Relaxed structures from a DFT study of interstitial C at the perfect screw dislocation in Si (Fd-3m)

They can include metastable forms and reference structures, such as a clean host or a free molecule. Learned potentials proposed many of the starting structures, and made any amorphous part.

The defect in the dipole's cell (CSi576, charge -2), relaxed in r2SCAN:
577
Lattice="20.3435 -18.8596 1.9249 19.8426 18.8596 -1.9245 0 0 15.3992" pbc="T T T"
Si 28.893 9.815 -0.98
Si 13.285 8.963 -0.678
Si 26.658 9.074 -0.744
Si 13.28 6.608 -0.613
Si 24.415 13.012 -0.587
Si 24.438 5.928 -0.526
Si 19.975 9.041 -0.489
Si 15.505 9.771 -0.544
Si 22.196 9.848 -0.537
Si 15.505 12.129 -0.516
Si 22.191 12.206 -0.49
Si 17.765 5.877 -0.45
Si 19.983 6.685 -0.442
Si 17.723 12.935 -0.446
Si 22.25 2.769 -0.283
Si 17.795 3.523 -0.305
Si 17.702 15.291 -0.321
Si 19.914 16.107 -0.302
Si 28.677 2.413 -0.058
Si 19.85 18.459 -0.058
Si 15.738 0.365 -0.015
Si 22.305 0.415 -0.033
Si 39.057 0.388 -0.003
Si 13.571 -0.45 0.056
Si 26.693 -0.398 0.105
Si 5.595 0.445 0.074
Si 34.452 3.469 0.312
Si 24.639 -3.521 0.422
Si 13.505 -2.809 0.363
Si 32.197 2.651 0.373
Si 5.481 2.789 0.357
Si 11.318 -3.697 0.642
Si 26.862 -2.733 0.585
Si 28.88 0.24 0.62
Si 7.714 3.508 0.613
Si 11.306 -6.017 0.708
Si 7.707 5.882 0.709
Si 30.014 6.614 0.786
Si 29.142 -9.04 0.933
Si 29.142 -6.676 0.858
Si 30.01 8.988 0.887
Si 9.055 -6.686 1.029
Si 9.924 9.012 0.983
Si 27.751 5.957 1.135
Si 9.923 6.648 1.062
Si 31.359 -5.912 1.203
Si 12.161 9.754 1.205
Si 25.545 9.852 1.226
Si 31.351 -3.538 1.304
Si 25.546 12.215 1.289
Si 6.767 -2.661 1.365
Si 12.204 2.682 1.358
Si 27.476 3.653 1.431
Si 14.41 5.846 1.357
Si 16.633 6.645 1.449
Si 23.32 6.709 1.409
Si 16.627 9.002 1.396
Si 23.318 9.066 1.371
Si 18.848 9.808 1.434
Si 14.382 12.909 1.397
Si 4.548 -3.484 1.488
Si 33.581 -2.808 1.529
Si 14.425 3.488 1.505
Si 21.102 5.904 1.491
Si 18.841 12.163 1.472
Si 21.059 12.971 1.457
Si 10.285 -0.548 1.604
Si 21.127 3.548 1.633
Si 21.032 15.325 1.594
Si 18.916 2.736 1.653
Si 25.367 2.749 1.653
Si 33.463 -0.464 1.801
Si 2.196 0.42 1.896
Si 12.404 0.357 1.89
Si 18.991 0.385 1.923
Si 25.486 0.397 1.92
Si 35.686 0.36 1.893
Si 16.784 -0.432 1.967
Si 23.321 -0.407 1.958
Si 6.674 -0.337 2.023
Si 19.147 -16.12 2.161
Si 21.359 -15.304 2.191
Si 21.268 -3.552 2.227
Si 16.831 -2.786 2.195
Si 35.602 2.708 2.2
Si 21.34 -12.95 2.325
Si 19.08 -6.706 2.342
Si 14.617 -3.592 2.293
Si 23.478 -2.747 2.284
Si 4.354 3.577 2.282
Si 14.643 -13.028 2.427
Si 16.869 -12.225 2.354
Si 23.559 -12.149 2.408
Si 16.865 -9.866 2.412
Si 23.56 -9.793 2.445
Si 19.087 -9.062 2.378
Si 14.625 -5.949 2.416
Si 21.298 -5.904 2.36
Si 25.786 -6.637 2.531
Si 10.154 -2.771 2.51
Si 31.089 3.456 2.477
Si 12.401 -9.106 2.6
Si 25.782 -8.991 2.588
Si 12.409 -6.752 2.618
Si 28.037 -3.511 2.625
Si 28.025 -5.877 2.729
Si 8.816 2.866 2.659
Si 31.128 5.823 2.659
Si 8.708 0.56 2.931
Si 28.889 9.811 2.87
Si 7.935 -5.866 3.019
Si 28.766 0.479 3.028
Si 32.511 -6.756 3.122
Si 7.945 -3.498 3.145
Si 28.855 2.817 3.115
Si 11.061 5.847 3.055
Si 26.656 6.699 3.129
Si 26.657 9.062 3.126
Si 11.066 3.482 3.196
Si 13.286 6.631 3.244
Si 13.28 8.993 3.179
Si 30.248 -2.789 3.26
Si 24.424 5.93 3.338
Si 15.507 9.778 3.307
Si 22.191 9.841 3.311
Si 15.501 12.134 3.333
Si 24.41 13.004 3.251
Si 34.714 -3.595 3.445
Si 17.757 5.869 3.399
Si 19.975 6.678 3.406
Si 19.971 9.035 3.358
Si 22.188 12.198 3.356
Si 17.719 12.941 3.404
Si 36.925 -2.784 3.542
Si 3.398 -2.714 3.469
Si 15.564 2.698 3.488
Si 17.78 3.512 3.542
Si 17.696 15.298 3.531
Si 22.171 2.758 3.619
Si 24.347 3.581 3.557
Si 19.908 16.111 3.551
Si 3.242 -0.374 3.811
Si 26.713 -0.385 3.821
Si 36.871 -0.429 3.765
Si 15.609 0.356 3.841
Si 39.078 0.387 3.818
Si 19.83 18.461 3.814
Si 13.383 -0.459 3.936
Si 20.091 -0.411 3.882
Si 32.491 0.344 3.851
Si 5.408 0.441 3.893
Si 22.277 0.407 3.868
Si 22.487 -16.09 4.09
Si 17.993 -15.346 4.104
Si 17.944 -3.576 4.137
Si 20.155 -2.763 4.123
Si 13.489 -2.804 4.211
Si 30.404 -0.594 4.249
Si 5.469 2.798 4.206
Si 34.493 3.483 4.2
Si 17.994 -12.991 4.259
Si 24.682 -12.931 4.335
Si 20.216 -12.184 4.258
Si 20.211 -9.828 4.306
Si 15.746 -6.733 4.329
Si 22.428 -6.67 4.31
Si 17.965 -5.931 4.261
Si 24.622 -3.512 4.272
Si 32.265 2.673 4.316
Si 13.519 -12.258 4.402
Si 15.744 -9.091 4.353
Si 22.434 -9.026 4.355
Si 24.651 -5.87 4.414
Si 26.841 -2.708 4.411
Si 26.906 -12.155 4.513
Si 13.524 -9.901 4.48
Si 26.909 -9.801 4.529
Si 11.262 -5.906 4.543
Si 11.257 -3.529 4.456
Si 7.655 3.682 4.497
Si 7.668 6.001 4.574
Si 29.149 -6.697 4.715
Si 30.01 6.642 4.654
Si 30.013 9.007 4.739
Si 29.139 -9.054 4.782
Si 9.93 9.02 4.836
Si 9.048 -6.681 4.881
Si 9.921 6.662 4.908
Si 31.403 -6.037 5.037
Si 27.794 5.879 5.013
Si 31.417 -3.72 5.119
Si 27.781 3.503 5.14
Si 12.161 9.769 5.082
Si 25.529 9.872 5.068
Si 25.532 12.226 5.137
Si 6.775 -2.693 5.184
Si 12.219 2.651 5.239
Si 14.411 5.832 5.206
Si 16.629 8.999 5.245
Si 23.309 9.071 5.224
Si 4.553 -3.5 5.325
Si 21.09 5.908 5.344
Si 16.634 6.64 5.302
Si 23.308 6.716 5.265
Si 18.851 9.806 5.284
Si 18.846 12.164 5.318
Si 14.387 12.908 5.256
Si 21.065 12.974 5.304
Si 33.601 -2.82 5.378
Si 25.551 2.779 5.429
Si 14.439 3.47 5.364
Si 21.043 15.332 5.439
Si 8.693 0.534 5.453
Si 18.879 2.735 5.516
Si 21.075 3.554 5.513
Si 33.67 -0.461 5.681
Si 6.572 -0.371 5.728
Si 25.649 0.436 5.738
Si 16.774 -0.437 5.774
Si 23.436 -0.385 5.805
Si 2.194 0.42 5.792
Si 18.962 0.383 5.755
Si 35.832 0.359 5.751
Si 12.307 0.325 5.884
Si 19.142 -16.122 5.992
Si 21.359 -15.312 6.029
Si 16.821 -2.787 6.038
Si 14.611 -3.595 6.138
Si 21.28 -3.537 6.082
Si 23.496 -2.728 6.142
Si 35.663 2.702 6.058
Si 4.351 3.577 6.133
Si 21.344 -12.958 6.171
Si 16.871 -12.215 6.206
Si 19.09 -9.054 6.23
Si 19.085 -6.698 6.196
Si 21.305 -5.893 6.212
Si 14.648 -13.021 6.292
Si 23.564 -12.157 6.256
Si 16.868 -9.858 6.264
Si 23.559 -9.802 6.293
Si 14.626 -5.95 6.257
Si 12.4 -9.094 6.424
Si 25.788 -9.024 6.432
Si 12.403 -6.736 6.421
Si 25.783 -6.663 6.375
Si 28.008 -3.521 6.445
Si 8.82 2.754 6.366
Si 31.116 3.472 6.373
Si 10.164 -2.879 6.5
Si 31.132 5.844 6.518
Si 28.01 -5.884 6.57
Si 30.388 -0.611 6.723
Si 28.889 9.818 6.718
Si 10.271 -0.573 6.781
Si 7.919 -5.865 6.872
Si 11.043 5.842 6.898
Si 26.647 6.735 6.935
Si 26.653 9.083 6.947
Si 32.508 -6.737 7.022
Si 7.915 -3.499 7.019
Si 30.263 -2.916 6.97
Si 28.918 2.737 7.048
Si 11.03 3.475 7.017
Si 13.287 8.96 7.023
Si 13.281 6.606 7.088
Si 24.412 13.021 7.105
Si 24.435 5.932 7.176
Si 19.974 9.042 7.214
Si 15.506 9.769 7.156
Si 22.195 9.85 7.166
Si 15.508 12.127 7.184
Si 22.19 12.208 7.209
Si 34.716 -3.599 7.301
Si 3.416 -2.712 7.309
Si 24.438 3.578 7.345
Si 17.766 5.877 7.255
Si 19.983 6.685 7.265
Si 17.725 12.934 7.254
Si 36.925 -2.785 7.403
Si 15.583 2.707 7.359
Si 22.23 2.767 7.435
Si 17.792 3.524 7.419
Si 17.706 15.289 7.379
Si 19.916 16.107 7.397
Si 32.423 0.312 7.563
Si 19.853 18.459 7.643
Si 3.368 -0.37 7.668
Si 20.075 -0.404 7.713
Si 36.877 -0.435 7.667
Si 15.74 0.365 7.691
Si 22.278 0.414 7.677
Si 39.066 0.387 7.694
Si 13.573 -0.45 7.759
Si 26.667 -0.378 7.757
Si 5.593 0.447 7.772
Si 22.482 -16.087 7.943
Si 18.031 -15.337 7.954
Si 17.941 -3.565 7.984
Si 20.152 -2.755 7.97
Si 28.793 0.525 8.003
Si 34.535 3.475 8.04
Si 18.006 -12.984 8.104
Si 20.224 -12.178 8.103
Si 17.962 -5.921 8.11
Si 24.643 -3.511 8.12
Si 13.505 -2.809 8.064
Si 32.32 2.649 8.142
Si 5.478 2.79 8.054
Si 24.685 -12.929 8.193
Si 20.217 -9.823 8.153
Si 15.746 -9.081 8.205
Si 22.439 -9.021 8.202
Si 15.742 -6.724 8.18
Si 22.434 -6.665 8.159
Si 13.519 -12.232 8.258
Si 13.518 -9.866 8.329
Si 24.658 -5.869 8.258
Si 11.318 -3.697 8.341
Si 26.865 -2.706 8.273
Si 7.712 3.508 8.311
Si 26.902 -12.135 8.41
Si 26.908 -9.785 8.406
Si 11.305 -6.016 8.406
Si 7.707 5.882 8.408
Si 30.022 6.677 8.508
Si 29.144 -9.044 8.633
Si 29.147 -6.68 8.56
Si 30.023 9.036 8.593
Si 9.053 -6.684 8.725
Si 9.925 9.01 8.684
Si 27.769 6.017 8.835
Si 9.923 6.647 8.761
Si 31.365 -5.918 8.905
Si 27.749 3.696 8.878
Si 12.162 9.751 8.905
Si 25.54 9.876 8.913
Si 31.361 -3.546 9.008
Si 25.542 12.233 8.98
Si 6.767 -2.659 9.061
Si 12.2 2.682 9.061
Si 14.41 5.846 9.059
Si 23.329 6.711 9.116
Si 16.628 9.003 9.098
Si 23.322 9.07 9.072
Si 18.848 9.809 9.137
Si 14.385 12.905 9.097
Si 4.546 -3.478 9.183
Si 33.593 -2.814 9.228
Si 14.42 3.488 9.211
Si 21.112 5.906 9.196
Si 16.633 6.647 9.152
Si 18.842 12.164 9.174
Si 21.059 12.972 9.158
Si 10.284 -0.546 9.302
Si 25.579 2.805 9.264
Si 21.032 15.326 9.295
Si 18.942 2.741 9.374
Si 21.165 3.551 9.367
Si 33.49 -0.472 9.508
Si 2.199 0.421 9.596
Si 12.403 0.358 9.59
Si 19.002 0.39 9.638
Si 25.511 0.445 9.589
Si 35.711 0.357 9.594
Si 16.792 -0.426 9.675
Si 23.347 -0.378 9.652
Si 6.672 -0.336 9.721
Si 19.163 -16.119 9.846
Si 21.37 -15.302 9.882
Si 21.282 -3.537 9.926
Si 16.836 -2.779 9.898
Si 35.69 2.707 9.903
Si 21.345 -12.948 10.021
Si 19.088 -6.696 10.041
Si 14.623 -3.583 9.994
Si 23.493 -2.722 9.98
Si 4.354 3.577 9.98
Si 14.66 -13.021 10.131
Si 16.881 -12.215 10.053
Si 23.563 -12.146 10.105
Si 16.874 -9.857 10.111
Si 23.563 -9.789 10.143
Si 19.095 -9.053 10.077
Si 14.633 -5.937 10.116
Si 21.307 -5.891 10.059
Si 25.791 -6.63 10.228
Si 10.155 -2.767 10.209
Si 31.188 3.492 10.165
Si 12.414 -9.082 10.301
Si 25.784 -8.986 10.286
Si 12.417 -6.734 10.318
Si 28.045 -3.497 10.31
Si 28.028 -5.866 10.422
Si 8.811 2.866 10.359
Si 31.164 5.859 10.355
Si 28.809 0.581 10.525
Si 8.706 0.56 10.629
Si 28.898 9.847 10.572
Si 7.935 -5.858 10.715
Si 28.936 2.901 10.681
Si 32.514 -6.761 10.823
Si 7.945 -3.492 10.841
Si 11.059 5.847 10.756
Si 26.658 6.774 10.802
Si 26.66 9.114 10.809
Si 30.254 -2.766 10.944
Si 11.059 3.482 10.897
Si 13.284 6.632 10.945
Si 13.279 8.993 10.88
Si 24.461 5.943 11.037
Si 15.505 9.779 11.008
Si 22.194 9.843 11.011
Si 15.501 12.135 11.036
Si 24.411 13.004 10.952
Si 34.72 -3.599 11.146
Si 17.76 5.87 11.1
Si 19.98 6.68 11.107
Si 19.973 9.036 11.059
Si 22.189 12.2 11.056
Si 17.719 12.942 11.107
Si 36.93 -2.787 11.243
Si 3.399 -2.714 11.169
Si 15.567 2.7 11.189
Si 17.784 3.515 11.246
Si 24.562 3.593 11.243
Si 17.696 15.298 11.235
Si 22.323 2.781 11.316
Si 19.908 16.111 11.253
Si 3.241 -0.374 11.513
Si 36.881 -0.433 11.47
Si 26.79 -0.327 11.457
Si 15.611 0.36 11.544
Si 32.509 0.353 11.54
Si 39.085 0.387 11.521
Si 19.83 18.46 11.52
Si 13.384 -0.454 11.636
Si 20.133 -0.39 11.59
Si 5.407 0.441 11.593
Si 22.334 0.428 11.579
Si 22.487 -16.09 11.789
Si 18.053 -15.339 11.802
Si 17.962 -3.56 11.837
Si 20.176 -2.744 11.824
Si 13.493 -2.797 11.911
Si 30.378 -0.535 11.851
Si 5.464 2.799 11.907
Si 34.582 3.507 11.869
Si 18.012 -12.983 11.955
Si 24.682 -12.93 12.034
Si 20.229 -12.174 11.956
Si 20.221 -9.817 12.004
Si 15.76 -6.716 12.028
Si 22.441 -6.655 12.008
Si 17.978 -5.915 11.96
Si 24.646 -3.484 11.963
Si 32.39 2.696 11.963
Si 13.547 -12.228 12.101
Si 15.761 -9.073 12.052
Si 22.443 -9.014 12.054
Si 24.664 -5.849 12.11
Si 26.865 -2.662 12.089
Si 26.906 -12.153 12.212
Si 13.543 -9.875 12.179
Si 26.91 -9.799 12.228
Si 11.269 -5.89 12.242
Si 11.261 -3.517 12.155
Si 7.651 3.683 12.198
Si 7.667 6.002 12.273
Si 30.049 6.701 12.345
Si 29.147 -6.69 12.409
Si 30.037 9.05 12.433
Si 29.139 -9.049 12.48
Si 9.928 9.023 12.534
Si 9.052 -6.655 12.581
Si 9.919 6.665 12.607
Si 31.401 -6.03 12.729
Si 28.037 3.669 12.74
Si 27.815 5.998 12.662
Si 31.418 -3.711 12.801
Si 12.157 9.774 12.78
Si 25.534 9.874 12.774
Si 25.534 12.227 12.842
Si 6.775 -2.693 12.884
Si 12.214 2.652 12.937
Si 14.41 5.833 12.905
Si 16.629 9 12.945
Si 23.315 9.07 12.921
Si 4.553 -3.5 13.026
Si 21.102 5.909 13.039
Si 16.632 6.641 13
Si 23.32 6.714 12.959
Si 18.85 9.807 12.983
Si 18.846 12.165 13.019
Si 14.382 12.911 12.956
Si 21.066 12.975 13.005
Si 33.602 -2.819 13.074
Si 14.434 3.471 13.06
Si 21.043 15.331 13.14
Si 8.692 0.535 13.152
Si 18.916 2.74 13.199
Si 25.791 2.835 13.178
Si 21.129 3.554 13.181
Si 33.667 -0.46 13.375
Si 6.572 -0.37 13.427
Si 35.828 0.364 13.447
Si 25.784 0.476 13.437
Si 16.786 -0.429 13.471
Si 23.53 -0.345 13.51
Si 2.194 0.418 13.496
Si 18.978 0.389 13.452
Si 12.303 0.326 13.583
Si 19.161 -16.123 13.704
Si 21.372 -15.312 13.736
Si 16.831 -2.778 13.736
Si 14.62 -3.583 13.837
Si 21.307 -3.515 13.781
Si 23.529 -2.699 13.839
Si 35.664 2.707 13.762
Si 4.351 3.576 13.839
Si 21.348 -12.956 13.872
Si 16.896 -12.199 13.903
Si 19.103 -9.04 13.929
Si 19.099 -6.683 13.895
Si 21.321 -5.875 13.91
C 29.347 3.082 13.876
Si 31.129 3.484 13.874
Si 14.681 -13 13.984
Si 23.567 -12.154 13.956
Si 16.883 -9.843 13.963
Si 23.561 -9.799 13.992
Si 14.638 -5.935 13.956
Si 12.42 -9.063 14.12
Si 25.789 -9.02 14.13
Si 12.415 -6.712 14.119
Si 25.784 -6.658 14.071
Si 28.008 -3.506 14.134
Si 8.819 2.755 14.065
Si 10.163 -2.877 14.202
Si 31.175 5.846 14.183
Si 28.008 -5.873 14.264
Si 30.376 -0.611 14.397
Si 10.268 -0.572 14.483
Si 7.92 -5.861 14.577
Si 30.267 -2.913 14.65
Si 11.043 5.843 14.596
Si 26.653 6.724 14.629
Si 32.502 -6.73 14.718
Si 7.915 -3.496 14.722
Si 11.029 3.476 14.716
Si 34.709 -3.595 15.002
Si 3.418 -2.716 15.012
Si 15.584 2.707 15.045
Si 24.469 3.571 15.021
Si 36.918 -2.782 15.104
Si 32.401 0.313 15.242
Si 3.37 -0.373 15.37
Si 20.094 -0.4 15.405
Si 36.865 -0.431 15.367
Si 22.482 -16.089 15.653
Si 18.033 -15.337 15.663
Si 17.948 -3.56 15.682
Si 20.16 -2.751 15.666
Si 18.008 -12.984 15.807
Si 20.225 -12.179 15.805
Si 17.969 -5.915 15.809
Si 24.683 -12.929 15.895
Si 13.544 -12.208 15.943
Si 20.218 -9.824 15.853
Si 15.756 -9.071 15.903
Si 22.439 -9.024 15.902
Si 15.75 -6.716 15.879
Si 22.433 -6.668 15.859
Si 13.53 -9.85 16.024
Si 24.656 -5.876 15.958
Si 26.901 -12.135 16.11
Si 26.907 -9.784 16.105
